Relaxed structures from a DFT study of an O vacancy in a stack of monoclinic HfO2(010) between Mo(110) electrodes with 5.6 more O per nm²

They can include metastable forms and reference structures, such as a clean host or a free molecule. Learned potentials proposed many of the starting structures, and made any amorphous part.

A periodic cell (Hf56Mo75O123), relaxed in r2SCAN:
254
Lattice="10.59 0 0 -1.6816 10.0883 0 -0.1836 -0.7258 30.254" pbc="T T T"
Mo 4.975 2.487 0.045
Mo 7.858 5.642 0.005
Mo 7.56 0.494 0.101
Mo 7.63 3.088 0.087
Mo -0.208 3.835 0.12
Mo -0.066 6.459 0.067
Mo 8.116 8.348 0.059
Mo 0.194 9.114 0.109
Mo 6.174 1.388 2.145
Mo 3.749 3.44 2.133
Mo 3.99 6.124 2.12
Mo 4.222 8.79 2.113
Mo 6.985 9.497 2.147
Mo 0.77 0.046 2.157
Mo 3.478 0.724 2.164
Mo 8.956 2.095 2.237
Mo 1.021 2.718 2.172
Mo 6.445 4.109 2.24
Mo 9.131 4.778 2.241
Mo 1.293 5.449 2.217
Mo 6.66 6.787 2.209
Mo -1.182 7.422 2.22
Mo 1.524 8.103 2.204
Mo 7.413 0.413 4.381
Mo 10.111 1.074 4.394
Mo 2.251 1.754 4.379
Mo 4.946 2.422 4.367
Mo 7.662 3.103 4.385
Mo -0.201 3.771 4.428
Mo 2.513 4.463 4.382
Mo 5.191 5.11 4.4
Mo 7.925 5.784 4.429
Mo 0.047 6.45 4.434
Mo 2.772 7.145 4.399
Mo 5.477 7.801 4.386
Mo 8.194 8.478 4.425
Mo 0.303 9.139 4.414
Mo 3.026 9.815 4.363
Mo 6.205 1.39 6.514
Mo 1.064 2.773 6.541
Mo 0.774 0.042 6.647
Mo 3.5 0.754 6.585
Mo 8.919 2.07 6.607
Mo 3.73 3.446 6.641
Mo 6.406 4.096 6.561
Mo 9.17 4.779 6.626
Mo 6.676 6.784 6.619
Mo 1.526 8.143 6.623
Mo 4.249 8.821 6.607
Mo 6.96 9.453 6.621
Mo 1.274 5.468 6.663
Mo 3.969 6.137 6.658
Mo -1.197 7.434 6.683
Mo 3.061 9.848 8.64
Mo 10.205 1.301 8.675
Mo 5.028 2.377 8.719
Mo 7.585 2.953 8.691
Mo 7.863 5.636 8.736
Mo 0.259 9.2 8.733
Mo 7.404 0.394 8.835
Mo 2.248 1.737 8.788
Mo 2.416 4.312 8.822
Mo 5.279 5.11 8.835
Mo 5.456 7.787 8.849
Mo -0.199 3.909 8.862
Mo 0.078 6.551 8.943
Mo 2.702 7.243 8.885
Mo 8.005 8.44 8.906
O 9.325 0.096 9.984
O 3.553 5.457 10.062
O 9.422 5.423 10.21
O -0.922 8.141 10.225
O -0.248 2.537 10.545
O 2.393 2.908 10.547
O 4.072 7.911 10.54
O 2.134 0.259 10.628
O 6.523 5.271 10.611
O 6.808 7.864 10.583
O 5.002 2.784 10.694
O 7.756 2.942 10.688
O 1.371 7.114 10.652
O 7.016 0.366 10.936
Hf 8.8 1.417 11.54
Hf 3.649 1.479 11.511
Hf 8.051 6.427 11.533
Hf 2.927 6.447 11.745
Hf 0.3 8.679 11.898
Hf 0.97 3.432 11.973
Hf 6.332 3.631 11.989
Hf 5.474 8.74 11.983
O 2.076 9.712 12.487
O 2.621 4.682 12.634
O 7.971 4.8 12.743
O 7.199 9.783 12.692
O -1.174 7.359 12.879
O -0.408 2.242 13.058
O 2.256 2.195 13.059
O 4.892 2.289 13.122
O 6.763 7.303 13.121
O 4.125 7.382 13.098
O 7.551 2.292 13.157
O 1.494 7.354 13.173
O 0.071 4.75 13.315
O 5.308 4.816 13.361
O -0.641 9.757 13.406
O 6.297 -0.307 13.569
Hf 3.678 3.692 14.129
Hf 8.977 3.689 14.122
Hf 8.174 8.705 14.079
Hf 2.868 8.772 14.168
Hf 0.159 6.439 14.534
Hf 0.978 1.363 14.584
Hf 6.271 1.436 14.602
Hf 5.469 6.471 14.583
O 9.853 0.338 15.229
O 4.491 0.405 15.236
O 3.709 5.422 15.23
O 9.031 5.406 15.236
O 2.402 2.793 15.591
O 7.713 2.819 15.633
O -1.041 7.835 15.637
O 1.593 7.864 15.647
O 6.895 7.862 15.615
O -0.231 2.805 15.671
O 5.043 2.845 15.716
O 4.238 7.856 15.706
O 1.075 5.398 16.009
O 6.373 5.4 16.047
O 1.878 0.373 16.104
O 7.174 0.392 16.117
Hf 3.627 1.437 16.748
Hf 8.94 1.417 16.718
Hf 2.808 6.468 16.725
Hf 8.107 6.467 16.711
Hf 1.049 3.683 17.145
Hf 6.356 3.675 17.169
Hf 0.224 8.699 17.152
Hf 5.525 8.724 17.166
O 3.648 -0.317 17.823
O 8.955 -0.32 17.817
O 2.796 4.72 17.803
O 8.095 4.731 17.821
O -0.366 2.291 18.186
O 4.925 2.279 18.214
O -1.205 7.333 18.178
O 4.087 7.331 18.21
O 2.277 2.32 18.323
O 7.578 2.287 18.283
O 1.442 7.322 18.283
O 6.739 7.325 18.275
O 0.146 4.74 18.628
O 1.02 -0.343 18.678
O 6.305 -0.332 18.684
O 5.45 4.722 18.665
Hf 3.701 3.678 19.319
Hf 9.007 3.683 19.3
Hf 2.864 8.723 19.315
Hf 8.167 8.723 19.312
Hf 1.01 1.406 19.747
Hf 5.444 6.466 19.746
Hf 6.291 1.414 19.752
Hf 0.158 6.46 19.753
O 4.551 0.364 20.42
O 9.84 0.369 20.414
O 3.697 5.413 20.409
O 9.006 5.42 20.403
O -0.173 2.816 20.849
O 7.725 2.817 20.782
O 1.58 7.862 20.792
O 6.872 7.867 20.785
O 5.037 2.816 20.867
O 4.225 7.845 20.892
O -1.062 7.853 20.868
O 1.081 5.395 21.222
O 6.354 5.423 21.236
O 1.903 0.396 21.26
O 7.198 0.378 21.256
Hf 3.644 1.433 21.889
Hf 8.947 1.427 21.9
Hf 2.799 6.476 21.916
Hf 8.09 6.481 21.894
Hf 1.068 3.66 22.336
Hf 6.354 3.687 22.325
Hf 0.229 8.729 22.344
Hf 5.502 8.726 22.35
O 3.622 -0.306 23.05
O 8.93 -0.296 23.024
O 2.806 4.728 22.992
O 8.093 4.74 22.971
O -0.355 2.274 23.375
O 4.929 2.292 23.374
O 7.576 2.296 23.421
O 1.429 7.322 23.424
O 4.067 7.348 23.43
O 6.722 7.337 23.437
O -1.213 7.354 23.384
O 2.287 2.289 23.457
O 6.257 -0.303 23.822
O 0.163 4.726 23.81
O 5.446 4.733 23.825
O 1.02 -0.307 23.854
Hf 3.702 3.68 24.475
Hf 9 3.696 24.455
Hf 2.867 8.77 24.528
Hf 8.182 8.754 24.474
Hf 6.271 1.45 24.907
Hf 0.165 6.442 24.905
Hf 5.454 6.454 24.935
Hf 1.031 1.402 24.985
O 3.731 5.363 25.631
O 9.008 5.428 25.57
O 9.957 0.321 25.692
O 4.611 0.364 25.735
O 7.682 2.875 25.89
O 1.598 7.805 25.916
O 6.931 7.871 25.912
O -0.266 2.814 25.984
O 5.079 2.827 26.01
O 2.38 2.876 25.983
O -1.021 7.856 26.085
O 4.255 7.775 26.186
O 7.299 0.339 26.261
O 1.03 5.412 26.434
O 6.401 5.478 26.416
O 2.089 0.365 26.47
Hf 8.88 1.519 27.036
Hf 3.682 1.671 27.148
Hf 2.786 6.369 27.12
Hf 8.16 6.505 27.121
Hf 0.302 8.656 27.429
Hf 5.684 8.762 27.373
Hf 6.418 3.743 27.512
Hf 0.872 3.618 27.581
O 8.082 4.835 28.227
O 7.39 2.188 28.321
O 8.704 -0.09 28.389
O 1.973 7.803 28.445
O -0.46 2.236 28.491
O 2.166 2.348 28.511
O 4.722 3.063 28.502
O 2.146 4.944 28.535
O 6.803 7.386 28.486
O -0.888 7.209 28.648
O 3.942 0.483 28.836
O 4.215 6.07 28.83
O 1.102 -0.271 28.926
O 4.496 8.795 29.031
Mo 9.925 0.383 30.072
Mo 2.121 1.01 30.204
Mo 2.181 3.665 30.231
Mo 5.016 4.465 30.167
Mo 2.481 6.348 30.166
Mo 5.39 7.074 30.175
Mo 2.664 9 30.186

A periodic cell (Hf56Mo75O123), relaxed in HSE06:
254
Lattice="10.59 0 0 -1.6816 10.0883 0 -0.1836 -0.7258 30.254" pbc="T T T"
Mo 7.855 5.653 0.033
Mo 7.587 0.498 0.117
Mo 4.966 2.494 0.078
Mo 7.633 3.088 0.108
Mo -0.183 3.835 0.15
Mo -0.064 6.477 0.097
Mo 8.102 8.329 0.083
Mo 0.177 9.129 0.143
Mo 3.751 3.44 2.142
Mo 3.997 6.12 2.132
Mo 4.219 8.792 2.121
Mo 0.774 0.047 2.165
Mo 3.478 0.721 2.178
Mo 6.174 1.387 2.152
Mo 8.959 2.091 2.248
Mo 1.016 2.715 2.192
Mo 9.135 4.777 2.244
Mo 1.297 5.453 2.233
Mo 6.658 6.782 2.231
Mo -1.177 7.415 2.228
Mo 1.523 8.099 2.217
Mo 6.99 9.495 2.151
Mo 6.455 4.102 2.253
Mo 7.412 0.411 4.389
Mo 10.103 1.072 4.396
Mo 2.251 1.754 4.386
Mo 4.949 2.421 4.369
Mo 7.664 3.107 4.379
Mo -0.199 3.764 4.429
Mo 2.514 4.466 4.383
Mo 5.191 5.103 4.402
Mo 7.93 5.779 4.429
Mo 0.047 6.445 4.432
Mo 2.779 7.15 4.401
Mo 5.481 7.796 4.385
Mo 8.2 8.478 4.43
Mo 0.303 9.133 4.417
Mo 3.027 9.812 4.358
Mo 6.21 1.387 6.5
Mo 1.069 2.765 6.532
Mo 0.776 0.041 6.649
Mo 3.51 0.751 6.582
Mo 8.92 2.07 6.603
Mo 3.737 3.439 6.636
Mo 6.41 4.094 6.556
Mo 9.176 4.78 6.62
Mo 1.285 5.458 6.641
Mo 6.677 6.781 6.602
Mo 1.528 8.142 6.614
Mo 4.246 8.826 6.61
Mo 6.961 9.448 6.616
Mo 3.977 6.13 6.652
Mo -1.192 7.43 6.669
Mo 3.074 9.848 8.617
Mo 10.183 1.306 8.655
Mo 5.04 2.373 8.7
Mo 7.582 2.946 8.68
Mo 7.868 5.631 8.712
Mo 0.267 9.2 8.699
Mo 7.421 0.408 8.81
Mo 2.252 1.745 8.763
Mo -0.198 3.906 8.83
Mo 2.43 4.307 8.791
Mo 5.284 5.109 8.815
Mo 5.476 7.769 8.831
Mo 0.084 6.563 8.922
Mo 2.701 7.235 8.864
Mo 7.996 8.435 8.883
O 9.314 0.083 9.944
O 3.554 5.464 10.022
O 9.425 5.432 10.162
O -0.9 8.139 10.159
O -0.255 2.533 10.513
O 2.384 2.911 10.518
O 4.07 7.915 10.492
O 2.144 0.256 10.592
O 6.533 5.269 10.572
O 1.376 7.108 10.619
O 6.806 7.86 10.556
O 4.994 2.785 10.668
O 7.747 2.947 10.67
O 7.025 0.365 10.905
Hf 8.792 1.417 11.506
Hf 3.635 1.485 11.48
Hf 8.043 6.418 11.507
Hf 2.927 6.447 11.713
Hf 0.961 3.437 11.94
Hf 0.302 8.683 11.865
Hf 6.325 3.63 11.964
Hf 5.476 8.747 11.952
O 2.06 9.719 12.473
O 2.607 4.689 12.61
O 8.872 -0.303 12.669
O 7.957 4.802 12.725
O -1.18 7.369 12.841
O 2.247 2.207 13.034
O -0.412 2.251 13.032
O 4.886 2.298 13.1
O 7.544 2.3 13.137
O 6.76 7.31 13.098
O 1.49 7.36 13.146
O 4.121 7.389 13.067
O 0.059 4.751 13.293
O 5.289 4.823 13.329
O -0.652 9.758 13.376
O 6.284 -0.304 13.541
Hf 3.672 3.697 14.108
Hf 8.974 3.69 14.104
Hf 8.174 8.709 14.055
Hf 2.866 8.775 14.146
Hf 0.159 6.435 14.516
Hf 0.974 1.361 14.563
Hf 6.267 1.434 14.584
Hf 5.466 6.469 14.562
O 9.86 0.335 15.216
O 4.5 0.4 15.229
O 3.714 5.42 15.218
O 9.037 5.404 15.223
O 2.402 2.786 15.576
O 7.713 2.811 15.62
O -1.04 7.826 15.619
O 1.594 7.856 15.632
O 6.896 7.854 15.601
O -0.232 2.795 15.659
O 5.043 2.837 15.703
O 4.239 7.847 15.69
O 1.081 5.397 15.992
O 6.379 5.398 16.026
O 1.887 0.369 16.081
O 7.182 0.389 16.097
Hf 3.625 1.434 16.738
Hf 8.938 1.414 16.709
Hf 2.806 6.466 16.714
Hf 8.105 6.465 16.699
Hf 1.047 3.685 17.138
Hf 0.224 8.703 17.141
Hf 6.356 3.677 17.159
Hf 5.525 8.725 17.155
O 3.636 -0.315 17.823
O 8.944 -0.318 17.817
O 2.785 4.722 17.802
O 8.086 4.734 17.818
O -0.371 2.299 18.182
O 4.921 2.285 18.209
O -1.209 7.342 18.171
O 4.082 7.337 18.204
O 2.272 2.325 18.313
O 7.573 2.295 18.278
O 1.438 7.33 18.279
O 6.734 7.333 18.271
O 0.136 4.741 18.621
O 1.007 -0.339 18.666
O 6.293 -0.33 18.673
O 5.439 4.724 18.655
Hf 3.701 3.68 19.315
Hf 9.005 3.685 19.299
Hf 2.863 8.724 19.313
Hf 8.167 8.726 19.312
Hf 1.008 1.403 19.748
Hf 5.443 6.463 19.747
Hf 6.29 1.411 19.751
Hf 0.157 6.457 19.754
O 4.561 0.36 20.429
O 9.848 0.366 20.422
O 3.706 5.409 20.418
O 9.013 5.417 20.411
O 7.728 2.806 20.785
O 1.582 7.853 20.797
O 6.874 7.857 20.79
O -0.174 2.806 20.858
O 5.041 2.807 20.872
O -1.06 7.844 20.874
O 4.228 7.836 20.896
O 1.086 5.394 21.227
O 6.364 5.419 21.235
O 1.911 0.391 21.259
O 7.206 0.375 21.257
Hf 3.644 1.426 21.896
Hf 8.944 1.424 21.911
Hf 2.796 6.47 21.923
Hf 8.089 6.477 21.905
Hf 6.355 3.687 22.333
Hf 1.063 3.662 22.351
Hf 0.229 8.729 22.357
Hf 5.502 8.727 22.359
O 8.922 -0.297 23.041
O 2.793 4.729 23.012
O 8.086 4.74 22.991
O 3.614 -0.304 23.067
O -0.362 2.283 23.394
O 4.925 2.297 23.387
O 7.572 2.302 23.434
O 1.426 7.33 23.442
O 6.719 7.343 23.45
O -1.216 7.361 23.401
O 4.063 7.354 23.442
O 2.281 2.294 23.471
O 6.249 -0.303 23.836
O 0.154 4.727 23.826
O 5.436 4.733 23.83
O 1.013 -0.306 23.868
Hf 3.7 3.677 24.488
Hf 8.999 3.696 24.477
Hf 2.864 8.769 24.546
Hf 8.181 8.757 24.493
Hf 6.268 1.445 24.927
Hf 0.163 6.436 24.932
Hf 5.451 6.449 24.95
Hf 1.032 1.395 25.011
O 3.737 5.358 25.649
O 9.016 5.425 25.6
O 9.96 0.319 25.714
O 4.617 0.361 25.761
O 7.681 2.864 25.912
O 1.602 7.793 25.943
O 6.929 7.869 25.935
O -0.267 2.805 26.023
O 5.077 2.82 26.035
O 2.387 2.857 25.999
O -1.017 7.846 26.125
O 4.258 7.764 26.207
O 7.298 0.339 26.289
O 6.407 5.474 26.429
O 2.096 0.352 26.498
O 1.033 5.407 26.465
Hf 8.876 1.512 27.068
Hf 2.79 6.355 27.145
Hf 8.147 6.503 27.147
Hf 3.676 1.673 27.174
Hf 5.677 8.76 27.403
Hf 6.412 3.743 27.543
Hf 0.312 8.645 27.469
Hf 0.858 3.622 27.629
O 8.055 4.846 28.264
O 8.686 -0.092 28.42
O 7.406 2.209 28.352
O -0.455 2.197 28.541
O 2.162 2.352 28.538
O 4.726 3.051 28.535
O 6.797 7.391 28.511
O 2.002 7.79 28.473
O 2.161 4.933 28.562
O -0.884 7.22 28.704
O 3.911 0.49 28.897
O 4.219 6.054 28.882
O 1.119 -0.272 28.959
O 4.507 8.789 29.079
Mo 9.926 0.4 30.08
Mo 2.146 1.013 30.212
Mo 2.163 3.661 30.247
Mo 5.015 4.479 30.196
Mo 2.474 6.354 30.175
Mo 5.402 7.071 30.199
Mo 2.662 8.997 30.213
